Relaxed structures from a DFT study of C on Al's site at the inversion domain boundary of the type IDB* on (10-10) in AlN (P63mc)

They can include metastable forms and reference structures, such as a clean host or a free molecule. Learned potentials proposed many of the starting structures, and made any amorphous part.

A guest at one site (Al167CN168, charge +1), relaxed in r2SCAN:
336
Lattice="9.3213 0 0 0 9.9579 0 0 0 37.7299" pbc="T T T"
N 0.024 3.027 0.902
N 3.082 3.027 0.902
N 6.214 3.041 0.884
Al 0.012 4.947 0.882
Al 3.095 4.947 0.882
Al 6.214 4.937 0.868
N 3.113 8.024 0.886
N 6.214 8.015 0.88
N 9.315 8.024 0.886
Al 3.115 9.904 0.934
Al 6.214 9.915 0.868
Al 9.313 9.904 0.934
N 4.666 0.56 1.768
N 7.761 0.56 1.768
Al 1.553 2.438 1.824
Al 4.659 2.456 1.766
Al 7.768 2.456 1.766
N 4.658 5.52 1.772
N 7.77 5.52 1.772
N 1.553 5.596 1.791
Al 4.665 7.415 1.762
Al 7.762 7.415 1.762
Al 1.553 7.499 1.764
N 1.553 0.46 2.069
Al 4.631 9.91 3.522
Al 7.796 9.91 3.523
N 4.637 3.022 3.571
N 7.791 3.022 3.571
N 1.553 3.099 3.558
Al 4.647 4.947 3.564
Al 7.781 4.947 3.564
Al 1.553 4.977 3.559
N 4.663 8.03 3.553
N 7.765 8.03 3.553
N 1.553 8.329 3.557
C 1.553 9.901 3.551
N 0.254 0.463 4.298
N 2.852 0.463 4.298
N 6.214 0.549 4.423
Al 0.051 2.436 4.417
Al 3.056 2.436 4.417
Al 6.214 2.452 4.445
N 6.214 5.526 4.441
N 0.017 5.6 4.435
N 3.089 5.6 4.435
Al 6.214 7.425 4.446
Al -0.001 7.505 4.446
Al 3.107 7.505 4.446
N 0.008 3.044 6.198
N 3.098 3.044 6.198
N 6.214 3.054 6.226
Al 0.004 4.95 6.234
Al 3.102 4.95 6.234
Al 6.214 4.941 6.249
N 0.009 8.035 6.239
N 3.098 8.035 6.239
N 6.214 8.028 6.232
Al 0.055 9.906 6.224
Al 3.051 9.906 6.224
Al 6.214 9.914 6.226
N 4.632 0.553 7.032
N 7.796 0.553 7.032
N 1.553 0.562 7.105
Al 1.553 2.479 7.106
Al 4.654 2.474 7.084
Al 7.774 2.474 7.084
N 1.553 5.512 7.106
N 4.654 5.522 7.096
N 7.773 5.522 7.096
Al 1.553 7.427 7.117
Al 4.659 7.442 7.107
Al 7.769 7.442 7.107
Al 1.553 0.649 8.994
Al 4.65 0.637 8.957
Al 7.778 0.637 8.957
N 1.553 2.569 8.973
N 4.657 2.554 8.953
N 7.771 2.554 8.953
Al 1.553 5.611 8.999
Al 4.659 5.619 8.99
Al 7.769 5.619 8.99
N 1.553 7.533 8.98
N 4.659 7.54 8.973
N 7.769 7.54 8.973
N 3.108 0.054 9.837
N 6.214 0.057 9.811
N 9.319 0.054 9.837
Al 3.111 3.142 9.848
Al 6.214 3.136 9.834
Al 9.317 3.142 9.848
N 6.214 5.028 9.842
Al 6.214 8.122 9.843
N 3.11 5.03 9.851
N 9.318 5.03 9.851
Al 0 8.12 9.851
Al 3.106 8.12 9.851
Al 6.214 0.65 11.637
N 3.108 2.547 11.636
N 6.214 2.547 11.627
N 9.32 2.547 11.636
N -0.001 7.528 11.64
N 3.107 7.528 11.64
N 6.214 7.529 11.634
Al 3.109 0.651 11.651
Al 9.319 0.651 11.651
Al 3.108 5.63 11.659
Al 6.214 5.629 11.652
Al 9.32 5.63 11.659
N 1.553 0.059 12.532
N 4.664 0.058 12.529
N 7.764 0.058 12.529
Al 1.553 3.135 12.543
Al 4.662 3.135 12.542
Al 7.765 3.135 12.542
N 1.553 5.036 12.538
N 4.662 5.036 12.537
N 7.766 5.036 12.537
Al 1.553 8.115 12.546
Al 4.662 8.114 12.544
Al 7.766 8.114 12.544
Al 1.553 0.647 14.34
Al 4.662 0.646 14.338
Al 7.766 0.646 14.338
N 1.553 2.547 14.331
N 4.661 2.546 14.329
N 7.766 2.546 14.329
Al 1.553 5.625 14.344
Al 4.661 5.625 14.343
Al 7.767 5.625 14.343
N 1.553 7.526 14.333
N 4.661 7.526 14.332
N 7.767 7.526 14.332
N 3.108 0.057 15.229
N 6.214 0.057 15.23
N 9.32 0.057 15.229
Al 3.107 3.135 15.237
Al 6.214 3.135 15.238
Al 9.32 3.135 15.237
N -0.001 5.036 15.232
N 3.107 5.036 15.232
N 6.214 5.036 15.233
Al -0.001 8.114 15.239
Al 3.107 8.114 15.239
Al 6.214 8.114 15.239
Al -0.001 0.646 17.033
Al 3.107 0.646 17.033
Al 6.214 0.646 17.033
N -0.001 2.546 17.027
N 3.107 2.546 17.027
N 6.214 2.546 17.027
Al -0.001 5.625 17.035
Al 3.107 5.625 17.035
Al 6.214 5.625 17.035
N -0.001 7.526 17.028
N 3.107 7.526 17.028
N 6.214 7.525 17.028
N 1.553 0.057 17.927
N 4.66 0.057 17.927
N 7.767 0.057 17.927
Al 1.553 3.135 17.931
Al 4.66 3.135 17.932
Al 7.767 3.135 17.932
N 1.553 5.036 17.928
N 4.66 5.036 17.929
N 7.767 5.036 17.929
Al 1.553 8.115 17.932
Al 4.66 8.115 17.932
Al 7.767 8.115 17.932
Al 1.553 0.646 19.727
Al 4.66 0.647 19.728
Al 7.767 0.647 19.728
N 1.553 2.547 19.724
N 4.66 2.547 19.724
N 7.767 2.547 19.724
Al 1.553 5.625 19.728
Al 4.66 5.625 19.728
Al 7.767 5.625 19.728
N 1.553 7.526 19.724
N 4.66 7.526 19.724
N 7.767 7.526 19.724
N 0 0.058 20.624
N 3.107 0.058 20.624
N 6.214 0.058 20.624
Al 0 3.137 20.625
Al 3.107 3.137 20.625
Al 6.214 3.137 20.625
N 0 5.037 20.625
N 3.107 5.037 20.625
N 6.214 5.037 20.625
Al 0 8.116 20.625
Al 3.107 8.116 20.625
Al 6.214 8.116 20.625
Al 0 0.647 22.423
Al 3.107 0.647 22.423
Al 6.214 0.647 22.423
N 0 2.549 22.421
N 3.107 2.549 22.421
N 6.214 2.549 22.421
Al 0 5.626 22.423
Al 3.107 5.626 22.423
Al 6.214 5.626 22.423
N 0 7.528 22.421
N 3.107 7.528 22.421
N 6.214 7.528 22.421
N 1.553 0.061 23.321
N 4.66 0.061 23.321
N 7.767 0.061 23.321
Al 1.553 3.142 23.314
Al 4.66 3.142 23.314
Al 7.767 3.142 23.314
N 1.553 5.04 23.321
N 4.66 5.04 23.321
N 7.767 5.04 23.321
Al 1.553 8.121 23.314
Al 4.66 8.121 23.314
Al 7.767 8.121 23.314
Al 1.553 0.654 25.122
Al 4.66 0.654 25.122
Al 7.767 0.654 25.122
N 1.553 2.545 25.114
N 4.66 2.545 25.114
N 7.767 2.545 25.114
Al 1.553 5.633 25.122
Al 4.66 5.633 25.121
Al 7.767 5.633 25.121
N 1.553 7.524 25.115
N 4.66 7.524 25.114
N 7.767 7.524 25.114
N -0.001 0.073 25.993
N 3.107 0.073 25.993
N 6.214 0.073 25.993
Al -0.001 3.13 25.982
Al 3.107 3.13 25.982
Al 6.214 3.13 25.982
N 0 5.052 25.992
N 3.107 5.052 25.992
N 6.214 5.052 25.992
Al -0.001 8.11 25.982
Al 3.107 8.11 25.982
Al 6.214 8.11 25.982
N -0.001 3.034 27.869
N 3.107 3.034 27.869
N 6.214 3.034 27.869
Al -0.001 4.955 27.869
Al 3.107 4.955 27.869
Al 6.214 4.955 27.869
N -0.001 8.013 27.869
N 3.107 8.013 27.869
N 6.214 8.013 27.869
Al -0.001 9.934 27.871
Al 3.107 9.934 27.871
Al 6.214 9.934 27.871
N 1.553 0.56 28.748
N 4.661 0.56 28.75
N 7.767 0.56 28.75
Al 1.553 2.451 28.729
Al 4.661 2.451 28.73
Al 7.767 2.451 28.73
N 1.553 5.539 28.746
N 4.661 5.539 28.747
N 7.767 5.539 28.747
Al 1.553 7.43 28.729
Al 4.661 7.43 28.73
Al 7.767 7.43 28.73
N 1.553 3.042 30.54
N 4.661 3.042 30.541
N 7.767 3.042 30.541
Al 1.553 4.94 30.535
Al 4.661 4.94 30.537
Al 7.767 4.94 30.537
N 1.553 8.021 30.539
N 4.661 8.022 30.541
N 7.767 8.022 30.541
Al 1.553 9.919 30.538
Al 4.661 9.919 30.541
Al 7.767 9.919 30.541
N 0 0.553 31.444
N 3.106 0.553 31.444
N 6.214 0.552 31.449
Al 0 2.454 31.428
Al 3.107 2.454 31.428
Al 6.214 2.454 31.431
N 0 5.532 31.438
N 3.107 5.532 31.438
N 6.214 5.532 31.44
Al 0 7.433 31.427
Al 3.107 7.433 31.427
Al 6.214 7.434 31.429
N 0 3.041 33.235
N 3.106 3.041 33.235
N 6.214 3.039 33.241
Al 0 4.941 33.223
Al 3.106 4.941 33.223
Al 6.214 4.941 33.226
N 0 8.02 33.234
N 3.106 8.02 33.234
N 6.214 8.022 33.238
Al 0.002 9.92 33.23
Al 3.105 9.92 33.23
Al 6.214 9.922 33.239
N 1.553 0.55 34.148
N 4.653 0.551 34.149
N 7.775 0.551 34.149
Al 1.553 2.451 34.122
Al 4.657 2.451 34.125
Al 7.771 2.451 34.125
N 1.553 5.53 34.131
N 4.659 5.53 34.133
N 7.769 5.53 34.133
Al 1.553 7.43 34.119
Al 4.659 7.431 34.121
Al 7.769 7.431 34.121
N 1.553 3.04 35.927
N 4.654 3.035 35.935
N 7.774 3.035 35.935
Al 1.553 4.939 35.912
Al 4.658 4.937 35.915
Al 7.77 4.937 35.915
N 1.553 8.017 35.929
N 4.656 8.021 35.929
N 7.772 8.021 35.929
Al 1.553 9.914 35.932
Al 4.65 9.92 35.934
Al 7.778 9.92 35.934
N 6.214 0.55 36.823
Al 6.214 2.449 36.811
Al 0.009 2.452 36.823
Al 3.097 2.452 36.823
N 0.002 5.526 36.827
N 3.104 5.526 36.827
N 6.214 5.528 36.817
Al 0 7.426 36.809
Al 3.106 7.426 36.809
Al 6.214 7.427 36.804
N 0.023 0.549 36.879
N 3.083 0.549 36.879

A guest at one site (Al167CN168, charge +1), relaxed in r2SCAN:
336
Lattice="9.3213 0 0 0 9.9579 0 0 0 37.7299" pbc="T T T"
Al 3.077 9.904 0.831
Al 6.242 9.904 0.831
N 3.083 3.017 0.881
N 6.236 3.017 0.881
N -0.001 3.094 0.868
Al 3.093 4.94 0.871
Al 6.227 4.941 0.871
Al -0.001 4.971 0.867
N 3.109 8.025 0.861
N 6.211 8.025 0.861
N -0.001 8.325 0.865
C -0.001 9.894 0.859
N 1.298 0.459 1.609
N 8.022 0.459 1.609
N 4.66 0.544 1.734
Al 1.502 2.434 1.732
Al 7.818 2.434 1.732
N 1.535 5.594 1.745
N 7.784 5.594 1.745
Al 4.66 2.449 1.76
N 4.66 5.52 1.75
Al 4.66 7.421 1.759
Al 1.554 7.5 1.759
Al 7.766 7.501 1.759
N 1.545 3.028 3.513
N 4.66 3.039 3.541
N 7.775 3.028 3.513
Al 1.548 4.949 3.539
Al 7.772 4.949 3.539
N 1.544 8.024 3.549
N 4.66 8.014 3.541
N 7.776 8.024 3.549
Al 1.496 9.904 3.527
Al 4.66 9.91 3.531
Al 7.824 9.904 3.527
Al 4.66 4.938 3.553
N 3.078 0.548 4.371
N 6.242 0.548 4.371
N -0.001 0.561 4.443
Al -0.001 2.456 4.441
Al 3.1 2.451 4.422
Al 6.22 2.451 4.422
N -0.001 5.521 4.437
N 3.1 5.527 4.429
N 6.219 5.527 4.429
Al 3.105 7.424 4.44
Al 6.215 7.424 4.44
Al -0.001 7.414 4.453
N 3.102 3.045 6.21
N 6.218 3.045 6.21
N -0.001 3.051 6.223
Al 3.104 4.937 6.243
Al 6.216 4.937 6.243
N -0.001 8.028 6.229
N 3.105 8.032 6.218
N 6.215 8.032 6.218
Al 3.097 9.92 6.218
Al 6.223 9.92 6.218
Al -0.001 4.939 6.252
Al -0.001 9.917 6.253
N 1.556 0.546 7.091
N 4.66 0.548 7.061
N 7.764 0.546 7.091
Al 1.553 2.466 7.102
Al 4.66 2.467 7.088
Al 7.767 2.466 7.102
N 1.554 5.524 7.1
N 4.66 5.524 7.093
N 7.766 5.524 7.1
Al 1.555 7.444 7.108
Al 4.66 7.447 7.1
Al 7.765 7.444 7.107
Al 1.555 0.642 8.987
Al 4.66 0.639 8.97
Al 7.766 0.642 8.987
N 1.553 2.563 8.971
N 4.66 2.56 8.96
N 7.767 2.563 8.971
Al 1.554 5.621 8.993
Al 4.66 5.622 8.987
Al 7.766 5.621 8.993
N 1.553 7.543 8.976
N 4.66 7.543 8.97
N 7.767 7.543 8.976
N -0.001 0.057 9.845
N 3.11 0.057 9.842
N 6.21 0.057 9.842
Al -0.001 3.145 9.849
Al 3.109 3.143 9.845
Al 6.212 3.143 9.845
N 3.108 5.034 9.849
N 6.212 5.034 9.849
Al 3.108 8.124 9.849
Al 6.212 8.124 9.849
N -0.001 5.035 9.851
Al -0.001 8.124 9.851
N -0.001 2.551 11.641
N 3.108 2.551 11.639
N 6.213 2.551 11.639
N -0.001 7.531 11.643
N 3.107 7.531 11.641
N 6.213 7.531 11.641
Al -0.001 0.654 11.655
Al 3.108 0.654 11.652
Al 6.212 0.654 11.652
Al -0.001 5.633 11.658
Al 3.107 5.632 11.657
Al 6.213 5.632 11.657
N 1.554 0.061 12.539
N 4.66 0.061 12.54
N 7.766 0.061 12.539
Al 1.554 3.138 12.546
Al 4.66 3.138 12.546
Al 7.766 3.138 12.546
N 1.554 5.04 12.542
N 4.66 5.04 12.543
N 7.767 5.04 12.542
Al 1.554 8.117 12.547
Al 4.66 8.117 12.548
Al 7.767 8.117 12.547
Al 1.553 0.649 14.343
Al 4.66 0.649 14.344
Al 7.767 0.649 14.343
N 1.553 2.55 14.336
N 4.66 2.549 14.337
N 7.767 2.55 14.336
Al 1.553 5.628 14.345
Al 4.66 5.628 14.346
Al 7.767 5.628 14.345
N 1.553 7.529 14.338
N 4.66 7.529 14.338
N 7.767 7.529 14.338
N -0.001 0.06 15.236
N 3.107 0.06 15.237
N 6.214 0.06 15.237
Al -0.001 3.138 15.241
Al 3.107 3.138 15.241
Al 6.214 3.138 15.241
N -0.001 5.039 15.238
N 3.107 5.039 15.238
N 6.214 5.039 15.238
Al -0.001 8.117 15.241
Al 3.107 8.117 15.242
Al 6.214 8.117 15.242
Al -0.001 0.648 17.037
Al 3.107 0.648 17.037
Al 6.214 0.648 17.037
N -0.001 2.549 17.033
N 3.107 2.549 17.033
N 6.214 2.549 17.033
Al -0.001 5.627 17.037
Al 3.107 5.627 17.038
Al 6.214 5.627 17.038
N -0.001 7.528 17.034
N 3.107 7.528 17.034
N 6.214 7.528 17.034
N 1.553 0.06 17.934
N 4.66 0.06 17.934
N 7.767 0.06 17.934
Al 1.553 3.138 17.935
Al 4.66 3.138 17.935
Al 7.767 3.138 17.935
N 1.553 5.038 17.934
N 4.66 5.038 17.934
N 7.767 5.038 17.934
Al 1.553 8.117 17.935
Al 4.66 8.117 17.935
Al 7.767 8.117 17.935
Al 1.553 0.649 19.731
Al 4.66 0.649 19.731
Al 7.767 0.649 19.731
N 1.553 2.549 19.73
N 4.66 2.549 19.73
N 7.767 2.549 19.73
Al 1.553 5.628 19.731
Al 4.66 5.628 19.731
Al 7.767 5.628 19.731
N 1.553 7.528 19.73
N 4.66 7.528 19.73
N 7.767 7.528 19.73
N -0.001 0.06 20.631
N 3.107 0.06 20.631
N 6.214 0.06 20.631
Al -0.001 3.139 20.628
Al 3.107 3.139 20.628
Al 6.214 3.139 20.628
N -0.001 5.039 20.631
N 3.107 5.039 20.63
N 6.214 5.039 20.63
Al -0.001 8.118 20.628
Al 3.107 8.118 20.628
Al 6.214 8.118 20.628
Al -0.001 0.649 22.426
Al 3.107 0.649 22.426
Al 6.214 0.649 22.426
N -0.001 2.551 22.427
N 3.107 2.551 22.426
N 6.214 2.551 22.426
Al -0.001 5.628 22.426
Al 3.107 5.628 22.426
Al 6.214 5.628 22.426
N -0.001 7.53 22.427
N 3.107 7.53 22.427
N 6.214 7.53 22.427
N 1.553 0.063 23.328
N 4.66 0.063 23.328
N 7.767 0.063 23.328
Al 1.553 3.144 23.317
Al 4.66 3.144 23.317
Al 7.767 3.144 23.317
N 1.553 5.042 23.327
N 4.66 5.042 23.327
N 7.767 5.042 23.327
Al 1.553 8.123 23.317
Al 4.66 8.122 23.317
Al 7.767 8.123 23.317
Al 1.553 0.656 25.125
Al 4.66 0.656 25.126
Al 7.767 0.656 25.126
N 1.553 2.546 25.12
N 4.66 2.546 25.12
N 7.767 2.546 25.12
Al 1.553 5.635 25.124
Al 4.66 5.635 25.124
Al 7.767 5.635 25.124
N 1.553 7.526 25.12
N 4.66 7.526 25.121
N 7.767 7.526 25.12
N -0.001 0.075 25.999
N 3.107 0.076 26.001
N 6.213 0.076 26.001
Al -0.001 3.132 25.984
Al 3.107 3.132 25.985
Al 6.213 3.132 25.985
N -0.001 5.053 25.996
N 3.107 5.053 25.997
N 6.213 5.053 25.997
Al -0.001 8.112 25.985
Al 3.107 8.112 25.986
Al 6.213 8.112 25.986
N -0.001 3.034 27.874
N 3.107 3.034 27.875
N 6.213 3.034 27.875
Al -0.001 4.955 27.87
Al 3.107 4.955 27.872
Al 6.213 4.955 27.872
N -0.001 8.013 27.874
N 3.107 8.014 27.876
N 6.213 8.014 27.876
Al -0.001 9.934 27.874
Al 3.107 9.934 27.876
Al 6.213 9.934 27.876
Al 1.553 2.45 28.731
Al 4.66 2.45 28.735
Al 7.767 2.45 28.731
Al 1.553 7.429 28.73
Al 4.66 7.43 28.733
Al 7.767 7.429 28.73
N 1.552 0.56 28.756
N 4.66 0.559 28.762
N 7.768 0.56 28.756
N 1.553 5.539 28.75
N 4.66 5.539 28.753
N 7.767 5.539 28.75
N 1.552 3.04 30.544
N 7.768 3.04 30.544
Al 1.552 4.938 30.537
Al 4.66 4.937 30.54
Al 7.767 4.938 30.537
N 1.552 8.02 30.544
N 4.66 8.021 30.547
N 7.768 8.02 30.544
Al 1.551 9.916 30.544
Al 7.769 9.916 30.544
N 4.66 3.038 30.55
Al 4.66 9.918 30.553
Al -0.001 2.451 31.43
Al 3.103 2.451 31.433
Al 6.217 2.451 31.433
N -0.001 5.529 31.44
N 3.105 5.529 31.443
N 6.215 5.529 31.443
Al -0.001 7.43 31.427
Al 3.105 7.431 31.429
Al 6.215 7.431 31.429
N -0.001 0.549 31.458
N 3.099 0.55 31.458
N 6.221 0.55 31.458
N -0.001 3.037 33.237
N 3.099 3.033 33.244
N 6.22 3.033 33.244
Al -0.001 4.937 33.222
Al 3.104 4.935 33.225
Al 6.216 4.935 33.225
N -0.001 8.015 33.238
N 3.102 8.019 33.238
N 6.218 8.019 33.238
Al -0.001 9.912 33.242
Al 3.096 9.918 33.244
Al 6.224 9.918 33.244
N 4.66 0.548 34.133
Al 1.543 2.449 34.132
Al 4.66 2.446 34.12
Al 7.776 2.449 34.132
N 1.55 5.523 34.136
N 4.66 5.525 34.126
N 7.77 5.523 34.136
Al 1.552 7.423 34.118
Al 4.66 7.425 34.113
Al 7.768 7.423 34.118
N 1.53 0.546 34.189
N 7.79 0.546 34.189
N 1.528 3.024 35.942
N 4.66 3.037 35.923
N 7.791 3.024 35.942
Al 1.541 4.944 35.921
Al 4.66 4.933 35.907
Al 7.779 4.944 35.921
N 1.559 8.021 35.924
N 4.66 8.011 35.918
N 7.761 8.021 35.924
Al 4.66 9.911 35.907
Al 1.561 9.9 35.974
Al 7.759 9.9 35.974
N 3.112 0.556 36.808
N 6.207 0.556 36.808
Al 3.106 2.453 36.806
Al 6.214 2.453 36.806
N 3.104 5.516 36.81
N 6.215 5.516 36.81
N -0.001 5.592 36.831
Al 3.111 7.411 36.801
Al 6.209 7.411 36.801
Al -0.001 7.496 36.804
Al -0.001 2.435 36.865
N -0.001 0.456 37.11

A guest at one site (Al167CN168, charge +1), relaxed in r2SCAN:
336
Lattice="9.3213 0 0 0 9.9579 0 0 0 37.7299" pbc="T T T"
N 0 3.042 0.87
N 3.107 3.042 0.87
N 6.214 3.042 0.87
Al 0 4.942 0.868
Al 3.107 4.942 0.868
Al 6.214 4.942 0.868
N 0 8.021 0.87
N 3.107 8.021 0.87
N 6.214 8.021 0.87
Al 0 9.921 0.868
Al 3.107 9.921 0.868
Al 6.214 9.921 0.868
N 1.554 0.552 1.771
N 4.661 0.552 1.771
N 7.768 0.552 1.771
Al 1.554 2.452 1.765
Al 4.661 2.452 1.765
Al 7.768 2.452 1.765
N 1.554 5.531 1.77
N 4.661 5.531 1.77
N 7.768 5.531 1.77
Al 1.554 7.431 1.764
Al 4.661 7.431 1.764
Al 7.768 7.431 1.764
N 1.554 3.04 3.566
N 4.661 3.04 3.566
N 7.767 3.04 3.566
Al 1.554 4.942 3.562
Al 4.661 4.942 3.562
Al 7.767 4.942 3.562
N 1.554 8.019 3.566
N 4.661 8.019 3.566
N 7.767 8.019 3.566
Al 1.554 9.921 3.564
Al 4.661 9.921 3.564
Al 7.767 9.921 3.564
N 0 0.55 4.468
N 3.108 0.55 4.469
N 6.214 0.55 4.469
Al 0 2.448 4.453
Al 3.108 2.448 4.454
Al 6.214 2.448 4.454
N 0 5.529 4.466
N 3.107 5.528 4.467
N 6.214 5.528 4.467
Al 0 7.426 4.452
Al 3.107 7.426 4.453
Al 6.214 7.426 4.453
N 0 3.044 6.259
N 3.108 3.044 6.261
N 6.213 3.044 6.261
Al 0 4.935 6.26
Al 3.108 4.935 6.261
Al 6.214 4.935 6.261
N 0 8.024 6.258
N 3.108 8.024 6.259
N 6.214 8.024 6.259
Al 0 9.914 6.262
Al 3.108 9.914 6.265
Al 6.214 9.914 6.265
N 1.553 0.537 7.141
N 4.661 0.535 7.146
N 7.768 0.537 7.141
Al 1.553 2.458 7.121
Al 4.661 2.456 7.125
Al 7.768 2.458 7.121
N 1.554 5.518 7.135
N 4.661 5.519 7.138
N 7.768 5.518 7.135
Al 1.553 7.439 7.12
Al 4.661 7.44 7.123
Al 7.768 7.439 7.12
Al 1.552 0.639 9.013
Al 4.661 0.637 9.022
Al 7.77 0.639 9.013
N 1.553 2.558 9.013
N 4.661 2.557 9.017
N 7.768 2.558 9.013
Al 1.553 5.617 9.006
Al 4.661 5.618 9.009
Al 7.768 5.617 9.006
N 1.553 7.538 9.012
N 4.661 7.54 9.017
N 7.768 7.538 9.012
N 0 0.056 9.904
N 3.1 0.055 9.905
N 6.221 0.055 9.905
Al 0 3.144 9.865
Al 3.106 3.142 9.867
Al 6.216 3.142 9.867
N 0 5.033 9.887
N 3.106 5.034 9.889
N 6.216 5.034 9.889
Al 0 8.122 9.867
Al 3.104 8.123 9.87
Al 6.217 8.123 9.87
Al 0 0.661 11.69
Al 3.097 0.655 11.692
Al 6.225 0.655 11.692
N 0 2.556 11.681
N 3.103 2.551 11.682
N 6.219 2.551 11.682
Al 0 5.636 11.67
Al 3.105 5.638 11.673
Al 6.217 5.638 11.673
N 0 7.533 11.68
N 3.1 7.538 11.687
N 6.221 7.538 11.687
N 1.53 0.066 12.632
N 4.661 0.065 12.576
N 7.791 0.066 12.632
Al 1.553 3.146 12.56
Al 4.661 3.145 12.555
Al 7.769 3.146 12.56
N 1.551 5.047 12.58
N 4.661 5.045 12.569
N 7.771 5.047 12.58
Al 1.544 8.12 12.574
Al 4.661 8.123 12.561
Al 7.777 8.12 12.574
Al 1.562 0.672 14.418
Al 4.661 0.66 14.351
Al 7.76 0.672 14.418
N 1.56 2.55 14.368
N 4.661 2.56 14.362
N 7.762 2.55 14.368
Al 1.541 5.628 14.365
Al 4.661 5.638 14.351
Al 7.78 5.628 14.365
N 1.529 7.548 14.385
N 4.661 7.534 14.367
N 7.792 7.548 14.385
Al 0 3.075 15.247
Al 3.112 3.16 15.244
Al 6.209 3.16 15.244
Al 3.106 8.119 15.249
Al 6.215 8.119 15.249
N 3.113 0.057 15.251
N 6.208 0.057 15.251
N 0 4.979 15.274
N 3.105 5.056 15.254
N 6.216 5.056 15.254
Al 0 8.137 15.308
N 0 0.158 15.553
C 0 0.679 17.032
Al 3.078 0.669 17.004
Al 6.243 0.669 17.004
N 0 2.247 17.038
N 3.11 2.548 17.034
N 6.212 2.548 17.034
Al 0 5.602 17.04
Al 3.094 5.632 17.044
Al 6.227 5.632 17.044
N 0 7.478 17.041
N 3.084 7.556 17.054
N 6.237 7.556 17.054
N 1.299 0.156 17.782
N 8.022 0.156 17.782
N 4.661 0.071 17.908
Al 1.554 3.072 17.933
Al 7.767 3.072 17.933
Al 4.661 3.152 17.932
N 1.536 4.979 17.918
N 7.785 4.979 17.918
N 4.661 5.053 17.923
Al 1.503 8.138 17.905
Al 4.661 8.123 17.934
Al 7.818 8.138 17.905
Al 1.497 0.67 19.699
Al 4.661 0.665 19.703
Al 7.825 0.67 19.699
N 1.544 2.55 19.721
N 7.777 2.55 19.721
N 4.661 2.56 19.714
Al 1.549 5.626 19.71
Al 4.661 5.636 19.725
Al 7.773 5.626 19.71
N 1.546 7.546 19.686
N 4.661 7.535 19.715
N 7.775 7.546 19.686
N 3.079 0.068 20.545
N 6.242 0.068 20.545
N 0 0.055 20.616
Al 3.106 3.148 20.617
Al 6.215 3.148 20.617
Al 0 3.157 20.63
N 3.101 5.047 20.602
N 6.22 5.047 20.602
N 0 5.052 20.61
Al 0 8.115 20.619
Al 3.101 8.121 20.601
Al 6.22 8.121 20.601
Al 0 0.654 22.42
Al 3.097 0.651 22.386
Al 6.224 0.651 22.386
N 0 2.554 22.404
N 3.105 2.55 22.394
N 6.216 2.55 22.394
Al 0 5.632 22.42
Al 3.105 5.633 22.41
Al 6.217 5.633 22.41
N 0 7.531 22.399
N 3.103 7.537 22.387
N 6.218 7.537 22.387
N 1.556 0.062 23.29
N 4.661 0.063 23.261
N 7.765 0.062 23.29
Al 1.555 3.144 23.306
Al 4.661 3.142 23.298
Al 7.766 3.144 23.306
N 1.555 5.041 23.298
N 4.661 5.042 23.29
N 7.766 5.041 23.298
Al 1.554 8.123 23.301
Al 4.661 8.123 23.289
Al 7.767 8.123 23.301
Al 1.556 0.652 25.107
Al 4.661 0.65 25.092
Al 7.766 0.652 25.107
N 1.554 2.541 25.089
N 4.661 2.541 25.082
N 7.767 2.541 25.089
Al 1.554 5.63 25.112
Al 4.661 5.631 25.106
Al 7.767 5.63 25.112
N 1.554 7.521 25.086
N 4.661 7.523 25.077
N 7.767 7.521 25.086
N 0 0.067 25.96
N 3.111 0.066 25.956
N 6.21 0.066 25.956
Al 0 3.126 25.97
Al 3.109 3.125 25.968
Al 6.212 3.125 25.968
N 0 5.046 25.965
N 3.109 5.047 25.964
N 6.212 5.047 25.964
Al 0 8.105 25.967
Al 3.109 8.105 25.964
Al 6.213 8.105 25.964
N 0 3.027 27.842
N 3.108 3.027 27.841
N 6.214 3.027 27.841
N 0 8.007 27.84
N 3.108 8.007 27.837
N 6.214 8.007 27.837
Al 0 4.949 27.857
Al 3.108 4.949 27.855
Al 6.214 4.949 27.855
Al 0 9.928 27.853
Al 3.109 9.928 27.85
Al 6.213 9.928 27.85
N 1.554 0.555 28.715
N 4.661 0.555 28.716
N 7.767 0.555 28.715
Al 1.554 2.446 28.715
Al 4.661 2.446 28.716
Al 7.767 2.446 28.715
N 1.554 5.535 28.718
N 4.661 5.535 28.718
N 7.767 5.535 28.718
Al 1.554 7.426 28.714
Al 4.661 7.426 28.714
Al 7.767 7.426 28.714
N 1.554 3.039 30.511
N 4.661 3.039 30.511
N 7.767 3.039 30.511
Al 1.554 4.937 30.523
Al 4.661 4.937 30.523
Al 7.768 4.937 30.523
N 1.554 8.018 30.509
N 4.661 8.018 30.51
N 7.767 8.018 30.509
Al 1.554 9.916 30.521
Al 4.661 9.916 30.522
Al 7.767 9.916 30.521
N 0 0.551 31.409
N 3.107 0.551 31.41
N 6.214 0.551 31.41
Al 0 2.453 31.413
Al 3.107 2.453 31.414
Al 6.214 2.453 31.414
N 0 5.53 31.411
N 3.107 5.53 31.411
N 6.214 5.53 31.411
Al 0 7.432 31.413
Al 3.107 7.432 31.413
Al 6.214 7.432 31.413
N 0 3.041 33.207
N 3.107 3.041 33.207
N 6.214 3.041 33.207
Al 0 4.942 33.211
Al 3.107 4.942 33.212
Al 6.214 4.942 33.212
N 0 8.02 33.206
N 3.107 8.02 33.206
N 6.214 8.02 33.206
Al 0 9.921 33.211
Al 3.107 9.921 33.211
Al 6.214 9.921 33.211
N 1.553 0.552 34.107
N 4.661 0.552 34.107
N 7.768 0.552 34.107
Al 1.553 2.453 34.108
Al 4.661 2.453 34.108
Al 7.768 2.453 34.108
N 1.553 5.531 34.107
N 4.661 5.531 34.107
N 7.768 5.531 34.107
Al 1.553 7.432 34.108
Al 4.661 7.432 34.108
Al 7.768 7.432 34.108
N 1.553 3.042 35.903
N 4.661 3.042 35.903
N 7.768 3.042 35.903
Al 1.553 4.943 35.904
Al 4.661 4.943 35.904
Al 7.768 4.943 35.904
N 1.553 8.021 35.903
N 4.661 8.021 35.903
N 7.768 8.021 35.903
Al 1.553 9.922 35.904
Al 4.661 9.922 35.904
Al 7.768 9.922 35.904
N 0 0.553 36.804
N 3.107 0.553 36.804
N 6.214 0.553 36.804
Al 0 2.453 36.802
Al 3.107 2.453 36.802
Al 6.214 2.453 36.802
N 0 5.532 36.804
N 3.107 5.532 36.804
N 6.214 5.532 36.804
Al 0 7.432 36.802
Al 3.107 7.432 36.802
Al 6.214 7.432 36.802
